Relaxed structures from a DFT study of these cases:
- the etch step (*Ge)(*Si)(*SiH)SiH + F2(g) → (*Ge)(*Si)SiHF + *SiHF (F2 breaking the Si-Si dimer bond; Ge in place of one of the site's Si neighbours) on Si(100)-(2×1), with one H on each dimer atom
- the etch step F2(g) → F (on a further Si and a further Si) + F (on the site's own Si), with the surface's Si-Si parted (the first reaction of F2 near the Si-Si dimer bond of (*Ge)(*Si)(*SiH)SiH; Ge in place of one of the site's Si neighbours) on Si(100)-(2×1), with one H on each dimer atom

They can include metastable forms and reference structures, such as a clean host or a free molecule. Learned potentials proposed many of the starting structures, and made any amorphous part.

A slab (GeH24Si55), relaxed in r2SCAN+rVV10 with the first 32 atoms held:
80
Lattice="10.8715 0 0 0 10.8715 0 0 0 22.5" pbc="T T F"
H 0.806 0.806 6.005
H 6.239 0.804 6
H 1.912 1.912 6.005
H 7.35 1.914 6
H 3.524 3.524 6.005
H 8.957 3.522 6
H 4.63 4.63 6.005
H 10.068 4.632 6
H 0.804 6.239 6
H 6.242 6.242 6.005
H 7.348 7.348 6.005
H 1.914 7.35 6
H 3.522 8.957 6
H 8.959 8.959 6.005
H 4.632 10.068 6
H 10.066 10.066 6.005
Si 0 0 6.928
Si 5.436 0 6.928
Si 2.718 2.718 6.928
Si 8.154 2.718 6.928
Si 0 5.436 6.928
Si 5.436 5.436 6.928
Si 2.718 8.154 6.928
Si 8.154 8.154 6.928
Si 4.077 1.359 8.287
Si 9.513 1.359 8.287
Si 1.359 4.077 8.287
Si 6.795 4.077 8.287
Si 4.077 6.795 8.287
Si 9.513 6.795 8.287
Si 1.359 9.513 8.287
Si 6.795 9.513 8.287
Si 8.13 0.024 9.644
Si 5.46 2.695 9.644
Si 10.85 2.741 9.644
Si 8.175 5.413 9.642
Si 2.695 5.458 9.644
Si 0.023 8.132 9.642
Si 5.412 8.177 9.644
Si 2.741 10.847 9.644
Si 1.36 1.358 10.919
Si 4.078 4.075 10.919
Si 6.793 6.794 10.917
Si 9.513 9.514 10.917
Si 6.795 1.359 11.086
Si 9.51 4.077 11.081
Si 1.359 6.797 11.081
Si 4.076 9.512 11.086
Si 2.727 2.708 12.23
Si 5.437 5.433 12.235
Si 8.149 8.158 12.229
Si 0.002 10.87 12.235
Si 5.435 0.001 12.488
Si 8.158 2.717 12.487
Si 10.852 5.455 12.472
Si 2.718 8.149 12.487
Si 9.588 1.275 13.728
Si 4.001 1.434 13.73
Si 6.723 4.152 13.726
Si 4.16 6.719 13.729
Si 9.428 6.879 13.722
Si 6.87 9.437 13.725
Si 1.283 9.584 13.726
Ge 1.423 4.012 13.753
Si 7.646 5.945 14.945
Si 5.946 7.65 14.945
Si 10.362 8.661 14.945
Si 8.657 10.361 14.944
Si 2.215 0.495 14.95
Si 0.496 2.176 14.973
Si 4.941 3.22 14.95
Si 3.259 4.94 14.973
H 2.603 0.108 16.339
H 5.328 2.833 16.339
H 8.028 5.569 16.338
H 5.566 8.027 16.338
H 10.738 8.279 16.338
H 8.279 10.741 16.338
H 0.118 2.545 16.369
H 2.89 5.317 16.369

A slab (GeH24Si55), relaxed in r2SCAN+rVV10 with the first 32 atoms held:
80
Lattice="10.8715 0 0 0 10.8715 0 0 0 25" pbc="T T F"
H 0.806 0.806 6.005
H 6.239 0.804 6
H 1.912 1.912 6.005
H 7.35 1.914 6
H 3.524 3.524 6.005
H 8.957 3.522 6
H 4.63 4.63 6.005
H 10.068 4.632 6
H 0.804 6.239 6
H 6.242 6.242 6.005
H 7.348 7.348 6.005
H 1.914 7.35 6
H 3.522 8.957 6
H 8.959 8.959 6.005
H 4.632 10.068 6
H 10.066 10.066 6.005
Si 0 0 6.928
Si 5.436 0 6.928
Si 2.718 2.718 6.928
Si 8.154 2.718 6.928
Si 0 5.436 6.928
Si 5.436 5.436 6.928
Si 2.718 8.154 6.928
Si 8.154 8.154 6.928
Si 4.077 1.359 8.287
Si 9.513 1.359 8.287
Si 1.359 4.077 8.287
Si 6.795 4.077 8.287
Si 4.077 6.795 8.287
Si 9.513 6.795 8.287
Si 1.359 9.513 8.287
Si 6.795 9.513 8.287
Si 8.13 0.024 9.644
Si 5.46 2.695 9.644
Si 10.85 2.741 9.644
Si 8.175 5.413 9.642
Si 2.695 5.458 9.644
Si 0.023 8.132 9.642
Si 5.412 8.177 9.644
Si 2.741 10.847 9.644
Si 1.36 1.357 10.919
Si 4.078 4.075 10.919
Si 6.793 6.794 10.917
Si 9.513 9.514 10.917
Si 6.795 1.359 11.086
Si 9.51 4.077 11.08
Si 1.359 6.797 11.081
Si 4.076 9.512 11.086
Si 2.727 2.708 12.23
Si 5.438 5.433 12.235
Si 8.148 8.159 12.229
Si 0.002 10.87 12.235
Si 5.435 0.001 12.488
Si 8.158 2.717 12.487
Si 10.852 5.455 12.472
Si 2.718 8.149 12.487
Si 9.588 1.275 13.728
Si 4.001 1.434 13.73
Si 6.723 4.152 13.726
Si 4.161 6.719 13.728
Si 9.427 6.88 13.722
Si 6.87 9.437 13.725
Si 1.283 9.584 13.726
Ge 1.423 4.012 13.754
Si 2.216 0.494 14.95
Si 4.941 3.22 14.95
Si 7.646 5.945 14.944
Si 5.946 7.65 14.944
Si 10.362 8.661 14.944
Si 8.657 10.361 14.944
Si 0.496 2.175 14.973
Si 3.26 4.94 14.973
H 2.603 0.107 16.339
H 5.329 2.833 16.339
H 8.029 5.569 16.338
H 5.566 8.027 16.338
H 10.737 8.279 16.338
H 8.279 10.741 16.337
H 0.117 2.542 16.37
H 2.893 5.318 16.37

A slab (GeH24Si55), relaxed in r2SCAN+rVV10 with the first 32 atoms held:
80
Lattice="10.8715 0 0 0 10.8715 0 0 0 27.5" pbc="T T F"
H 0.806 0.806 6.005
H 6.239 0.804 6
H 1.912 1.912 6.005
H 7.35 1.914 6
H 3.524 3.524 6.005
H 8.957 3.522 6
H 4.63 4.63 6.005
H 10.068 4.632 6
H 0.804 6.239 6
H 6.242 6.242 6.005
H 7.348 7.348 6.005
H 1.914 7.35 6
H 3.522 8.957 6
H 8.959 8.959 6.005
H 4.632 10.068 6
H 10.066 10.066 6.005
Si 0 0 6.928
Si 5.436 0 6.928
Si 2.718 2.718 6.928
Si 8.154 2.718 6.928
Si 0 5.436 6.928
Si 5.436 5.436 6.928
Si 2.718 8.154 6.928
Si 8.154 8.154 6.928
Si 4.077 1.359 8.287
Si 9.513 1.359 8.287
Si 1.359 4.077 8.287
Si 6.795 4.077 8.287
Si 4.077 6.795 8.287
Si 9.513 6.795 8.287
Si 1.359 9.513 8.287
Si 6.795 9.513 8.287
Si 8.13 0.024 9.644
Si 5.46 2.695 9.644
Si 10.85 2.741 9.644
Si 8.175 5.413 9.642
Si 2.695 5.458 9.644
Si 0.023 8.132 9.642
Si 5.412 8.177 9.644
Si 2.741 10.847 9.644
Si 1.36 1.357 10.919
Si 4.078 4.075 10.919
Si 6.793 6.794 10.917
Si 9.513 9.514 10.917
Si 6.795 1.359 11.086
Si 9.51 4.077 11.08
Si 1.359 6.797 11.081
Si 4.076 9.512 11.086
Si 2.727 2.708 12.23
Si 5.438 5.433 12.235
Si 8.148 8.159 12.229
Si 0.002 10.87 12.235
Si 5.435 0.001 12.488
Si 8.158 2.717 12.487
Si 10.852 5.455 12.472
Si 2.718 8.149 12.487
Si 9.588 1.275 13.728
Si 4.001 1.434 13.73
Si 6.723 4.152 13.726
Si 4.16 6.719 13.728
Si 9.427 6.88 13.722
Si 6.87 9.437 13.725
Si 1.283 9.584 13.726
Ge 1.423 4.012 13.754
Si 2.216 0.494 14.95
Si 4.941 3.22 14.95
Si 7.646 5.945 14.944
Si 5.946 7.65 14.944
Si 10.362 8.661 14.944
Si 8.657 10.361 14.944
Si 0.496 2.175 14.973
Si 3.26 4.94 14.973
H 2.603 0.107 16.339
H 5.329 2.833 16.339
H 8.029 5.569 16.338
H 5.566 8.027 16.338
H 10.737 8.279 16.338
H 8.279 10.741 16.337
H 0.117 2.542 16.37
H 2.893 5.318 16.37

A slab (F2GeH24Si55), relaxed in r2SCAN+rVV10 with the first 32 atoms held:
82
Lattice="10.8715 0 0 0 10.8715 0 0 0 25" pbc="T T F"
H 0.806 0.806 6.005
H 6.239 0.804 6
H 1.912 1.912 6.005
H 7.35 1.914 6
H 3.524 3.524 6.005
H 8.957 3.522 6
H 4.63 4.63 6.005
H 10.068 4.632 6
H 0.804 6.239 6
H 6.242 6.242 6.005
H 7.348 7.348 6.005
H 1.914 7.35 6
H 3.522 8.957 6
H 8.959 8.959 6.005
H 4.632 10.068 6
H 10.066 10.066 6.005
Si 0 0 6.928
Si 5.436 0 6.928
Si 2.718 2.718 6.928
Si 8.154 2.718 6.928
Si 0 5.436 6.928
Si 5.436 5.436 6.928
Si 2.718 8.154 6.928
Si 8.154 8.154 6.928
Si 4.077 1.359 8.287
Si 9.513 1.359 8.287
Si 1.359 4.077 8.287
Si 6.795 4.077 8.287
Si 4.077 6.795 8.287
Si 9.513 6.795 8.287
Si 1.359 9.513 8.287
Si 6.795 9.513 8.287
Si 8.132 0.022 9.643
Si 5.464 2.691 9.644
Si 10.866 2.736 9.645
Si 8.156 5.419 9.644
Si 2.692 5.46 9.644
Si 0.021 8.133 9.64
Si 5.419 8.159 9.643
Si 2.733 10.867 9.644
Si 4.078 4.076 10.914
Si 9.512 9.515 10.918
Si 1.381 1.383 10.962
Si 9.509 4.074 11.042
Si 6.769 6.771 10.96
Si 4.081 9.515 11.041
Si 6.8 1.357 11.088
Si 1.354 6.799 11.079
Si 0.004 0.005 12.238
Si 8.145 8.154 12.233
Si 2.766 2.752 12.289
Si 5.394 5.395 12.294
Si 10.827 5.443 12.441
Si 2.724 8.184 12.446
Si 8.186 2.721 12.462
Si 5.435 10.839 12.457
Si 9.59 1.273 13.733
Si 4.022 1.384 13.723
Si 6.761 4.132 13.727
Si 4.141 6.776 13.728
Si 9.429 6.873 13.715
Si 6.877 9.436 13.729
Si 1.285 9.584 13.717
Ge 1.391 4.034 13.766
Si 7.651 5.945 14.949
Si 10.362 8.661 14.927
Si 8.664 10.357 14.949
Si 2.215 0.486 14.953
Si 0.495 2.174 14.984
Si 5.488 2.658 15.04
Si 5.951 7.657 14.958
Si 2.579 5.642 15.058
H 1.574 6.642 15.518
F 6.535 1.613 15.7
H 4.817 3.326 16.179
H 2.599 0.098 16.341
H 8.032 5.574 16.344
H 10.729 8.294 16.326
H 0.118 2.531 16.383
F 3.213 5.029 16.402
H 5.574 8.032 16.35
H 8.331 10.69 16.36

A slab (F2GeH24Si55), relaxed in r2SCAN+rVV10 with the first 32 atoms held:
82
Lattice="10.8715 0 0 0 10.8715 0 0 0 25" pbc="T T F"
H 0.806 0.806 6.005
H 6.239 0.804 6
H 1.912 1.912 6.005
H 7.35 1.914 6
H 3.524 3.524 6.005
H 8.957 3.522 6
H 4.63 4.63 6.005
H 10.068 4.632 6
H 0.804 6.239 6
H 6.242 6.242 6.005
H 7.348 7.348 6.005
H 1.914 7.35 6
H 3.522 8.957 6
H 8.959 8.959 6.005
H 4.632 10.068 6
H 10.066 10.066 6.005
Si 0 0 6.928
Si 5.436 0 6.928
Si 2.718 2.718 6.928
Si 8.154 2.718 6.928
Si 0 5.436 6.928
Si 5.436 5.436 6.928
Si 2.718 8.154 6.928
Si 8.154 8.154 6.928
Si 4.077 1.359 8.287
Si 9.513 1.359 8.287
Si 1.359 4.077 8.287
Si 6.795 4.077 8.287
Si 4.077 6.795 8.287
Si 9.513 6.795 8.287
Si 1.359 9.513 8.287
Si 6.795 9.513 8.287
Si 8.133 0.022 9.642
Si 5.463 2.692 9.644
Si 10.867 2.735 9.645
Si 8.155 5.421 9.643
Si 2.693 5.46 9.645
Si 0.022 8.132 9.641
Si 5.42 8.158 9.643
Si 2.732 10.868 9.643
Si 4.079 4.076 10.918
Si 9.513 9.514 10.917
Si 1.385 1.385 10.964
Si 9.51 4.077 11.038
Si 6.767 6.768 10.961
Si 4.077 9.513 11.037
Si 6.8 1.356 11.085
Si 1.355 6.799 11.081
Si 0.006 0.005 12.236
Si 8.146 8.151 12.231
Si 2.77 2.751 12.296
Si 5.395 5.392 12.301
Si 10.827 5.442 12.444
Si 2.725 8.183 12.449
Si 8.187 2.725 12.456
Si 5.431 10.837 12.45
Si 9.593 1.279 13.725
Si 4.025 1.381 13.729
Si 6.763 4.129 13.733
Si 4.141 6.774 13.732
Si 9.426 6.872 13.718
Si 6.871 9.433 13.72
Si 1.285 9.587 13.72
Ge 1.394 4.034 13.772
Si 10.359 8.664 14.932
Si 8.659 10.362 14.933
Si 2.216 0.486 14.962
Si 0.495 2.174 14.987
Si 5.594 2.553 15.026
Si 7.651 5.944 14.958
Si 5.951 7.657 14.96
Si 2.557 5.665 15.059
H 1.531 6.681 15.431
H 6.603 1.552 15.483
H 10.718 8.306 16.334
H 8.294 10.726 16.332
H 2.595 0.094 16.35
H 0.11 2.527 16.384
F 4.959 3.179 16.357
F 3.136 5.108 16.443
H 8.036 5.578 16.352
H 5.578 8.039 16.352
